Relaxed point defects in Zr4CN3 (Pm-3m)

Each is one defect in a periodic cell, named by the atoms that it adds and removes. Nearby atoms may have rearranged, and its site needn't be the most stable one. Unless it was free, the lattice is the bulk crystal's, which may come from another functional.

Cu in place of one Zr atom (C9CuN27Zr35), relaxed in r2SCAN:
72
Lattice="0 -4.6169 -9.2339 -9.2339 0 4.6169 -4.6169 9.2339 0" pbc="T T T"
Zr -4.612 2.321 -6.963
Zr -6.892 4.615 -6.965
Zr -4.616 -2.325 -6.926
C -2.3 -2.319 -6.936
N -4.619 0.001 -6.935
Zr -2.313 -0.003 -6.945
C -6.919 2.316 -6.938
N -4.622 4.61 -6.86
Zr -6.922 -2.313 -4.625
N -4.619 -2.315 -4.616
Zr -2.299 -2.305 -4.62
N 0 -2.31 -4.619
N -9.238 -2.241 -4.625
Zr -9.223 0.049 -4.616
N -6.929 -0.008 -4.629
Zr -4.62 0.009 -4.613
N -2.307 0.001 -4.617
Zr -11.581 2.339 -4.622
N -9.246 2.326 -4.627
Zr -6.906 2.316 -4.626
N -4.607 2.316 -4.629
Zr -2.312 2.302 -4.619
N -11.472 4.611 -4.624
Zr -9.184 4.608 -4.608
N -6.907 4.622 -4.631
Zr -4.623 4.608 -4.57
Cu -8.92 -4.316 -4.318
Zr -9.237 -2.315 -2.329
C -6.928 -2.315 -2.313
Zr -4.614 -2.304 -2.307
N -9.241 -0.01 -2.338
Zr -6.936 -0.002 -2.325
N -4.609 -0.009 -2.305
Zr -2.275 -0.008 -2.282
C -11.552 2.316 -2.319
Zr -9.238 2.318 -2.322
C -6.926 2.308 -2.313
Zr -4.614 2.286 -2.302
C -2.299 2.297 -2.303
Zr -11.545 4.62 -2.307
N -9.24 4.625 -2.315
Zr -6.919 4.618 -2.293
N -4.612 4.619 -2.295
C -6.918 6.932 -2.304
Zr -4.619 6.957 -2.268
Zr -9.233 0.009 -0.055
N -6.953 -0.007 0.008
Zr -4.672 -0.001 -0.011
N -2.41 -0.007 -0.006
N -9.243 2.303 0.007
Zr -6.942 2.296 0
N -4.61 2.279 0.002
Zr -2.287 2.258 -0.003
N -11.547 4.613 -0.003
Zr -9.225 4.611 -0.005
N -6.919 4.62 0.005
Zr -4.628 4.561 -0.012
N -2.309 4.612 -0.003
N -4.622 6.823 -0.007
Zr -11.557 6.924 0.003
N -9.232 6.926 -0.002
Zr -6.898 6.955 0.001
N -9.241 -0.005 2.209
Zr -6.975 -0.004 2.33
N -4.619 -0.001 2.307
Zr -9.239 2.276 2.328
C -6.934 2.299 2.317
Zr -11.537 4.615 2.318
N -9.231 4.61 2.311
Zr -6.928 4.616 2.301
C -11.552 6.931 2.316
Zr -9.238 6.94 2.304

Cu in place of one C atom (C8CuN27Zr36), relaxed in r2SCAN:
72
Lattice="0 -4.6169 -9.2339 -9.2339 0 4.6169 -4.6169 9.2339 0" pbc="T T T"
Zr -4.609 -2.306 -6.936
C -2.336 -2.314 -6.929
N -4.624 0 -6.92
Zr -2.319 0.008 -6.928
C -6.929 2.312 -6.922
Zr -4.627 2.299 -6.926
N -9.233 4.61 -6.922
Zr -6.929 4.605 -6.927
N -4.644 4.589 -6.92
Zr -6.929 -2.306 -4.751
N -9.262 -2.314 -4.644
N -4.596 -2.312 -4.638
Zr -2.308 -2.308 -4.617
Zr -9.214 -0.031 -4.581
N -6.931 0.028 -4.645
Zr -4.648 -0.036 -4.597
N -2.305 0 -4.61
Zr -11.545 2.298 -4.625
N -9.227 2.312 -4.617
Zr -6.924 2.312 -4.629
N -4.617 2.308 -4.617
Zr -2.31 2.305 -4.605
Zr -13.814 4.637 -4.586
N -11.539 4.596 -4.638
N -6.929 4.617 -4.624
Zr -9.271 4.654 -4.58
Zr -4.586 4.653 -4.637
N -4.638 6.929 -4.596
Zr -9.368 -2.313 -2.311
Cu -6.925 -2.308 -2.308
N -9.255 0.021 -2.305
N -4.589 0.028 -2.314
Zr -2.305 0.012 -2.307
Zr -6.923 0.134 -2.313
C -11.546 2.281 -2.303
Zr -9.234 2.308 -2.308
C -6.922 2.336 -2.314
Zr -4.607 2.318 -2.308
C -2.305 2.305 -2.312
Zr -11.545 4.483 -2.304
N -9.213 4.596 -2.312
Zr -6.915 4.609 -2.306
N -4.609 4.617 -2.314
Zr -9.1 6.929 -2.306
C -6.898 6.93 -2.305
Zr -4.625 6.923 -2.298
Zr -9.197 -0.037 -0.037
N -6.929 0.021 0.021
Zr -4.653 -0.02 -0.031
N -2.308 0 0
N -9.241 2.305 0
Zr -6.923 2.319 0.008
N -4.617 2.303 -0.008
Zr -2.318 2.309 -0.01
N -11.537 4.589 0.028
Zr -9.254 4.648 -0.036
N -6.93 4.624 0
Zr -4.617 4.617 0
N -9.206 6.931 0.028
Zr -6.916 6.925 0.01
N -4.617 6.93 0.008
Zr -11.538 6.923 0.134
N -9.234 0.007 2.305
Zr -6.925 0 2.308
Zr -9.246 2.31 2.305
C -6.93 2.312 2.281
Zr -11.543 4.607 2.318
N -9.234 4.617 2.308
Zr -6.925 4.627 2.299
C -11.537 6.922 2.336
Zr -9.222 6.924 2.312
N -11.537 4.609 4.617

Cu in place of one N atom (C9CuN26Zr36), relaxed in r2SCAN:
72
Lattice="0 -4.6169 -9.2339 -9.2339 0 4.6169 -4.6169 9.2339 0" pbc="T T T"
Zr -4.632 -2.333 -6.912
C -2.309 -2.307 -6.922
N -4.617 0 -6.925
Zr -2.31 -0.003 -6.915
C -6.925 2.307 -6.928
Zr -4.602 2.333 -6.939
Zr -6.925 4.617 -6.925
N -4.641 4.619 -6.894
N -9.263 -2.278 -4.615
N -4.586 -2.27 -4.619
Zr -2.295 -2.3 -4.618
Zr -6.924 -2.168 -4.623
Zr -9.234 0 -4.617
N -6.921 0.042 -4.619
Zr -4.603 0.008 -4.622
N -2.308 -0.003 -4.616
Zr -11.544 2.168 -4.611
N -9.205 2.278 -4.619
Zr -6.912 2.311 -4.618
N -4.611 2.306 -4.617
Cu -11.542 4.617 -4.617
Zr -9.089 4.624 -4.611
N -6.874 4.62 -4.614
Zr -4.62 4.616 -4.605
Zr -9.221 -2.333 -2.335
C -6.924 -2.29 -2.291
Zr -4.631 -2.32 -2.332
N -9.237 -0.002 -2.303
Zr -6.933 0.004 -2.308
N -4.62 0 -2.317
Zr -2.318 -0.004 -2.321
C -11.542 2.287 -2.287
Zr -9.244 2.329 -2.335
C -6.921 2.313 -2.309
Zr -4.617 2.308 -2.308
C -2.313 2.304 -2.307
N -9.202 4.62 -2.272
Zr -6.916 4.621 -2.296
N -4.614 4.617 -2.3
C -6.925 6.925 -2.308
Zr -4.603 6.937 -2.285
Zr -11.536 4.618 -2.168
N -9.234 -2.298 -0.002
Zr -9.248 0.008 -0.004
N -6.934 0.004 -0.04
Zr -4.613 0.001 -0.012
N -2.36 -0.003 -0.003
Zr -0.145 -0.007 -0.006
Zr -11.532 2.301 0.002
N -9.234 2.308 0
Zr -6.936 2.316 -0.002
N -4.623 2.311 0
Zr -2.321 2.306 0.001
N -11.534 4.613 0.04
Zr -9.219 4.609 0.004
N -6.926 4.62 -0.001
Zr -4.631 4.609 0.005
N -2.313 4.575 0.002
Zr -11.542 6.925 0
N -9.234 6.915 0.002
Zr -6.939 6.917 0.001
N -4.648 6.887 0.002
Zr -6.931 -0.001 2.168
N -9.266 -0.003 2.272
N -4.593 -0.002 2.277
Zr -9.224 2.287 2.335
C -6.926 2.33 2.287
Zr -11.535 4.613 2.308
N -9.231 4.619 2.303
Zr -6.924 4.62 2.298
C -11.544 6.907 2.291
Zr -9.247 6.95 2.335
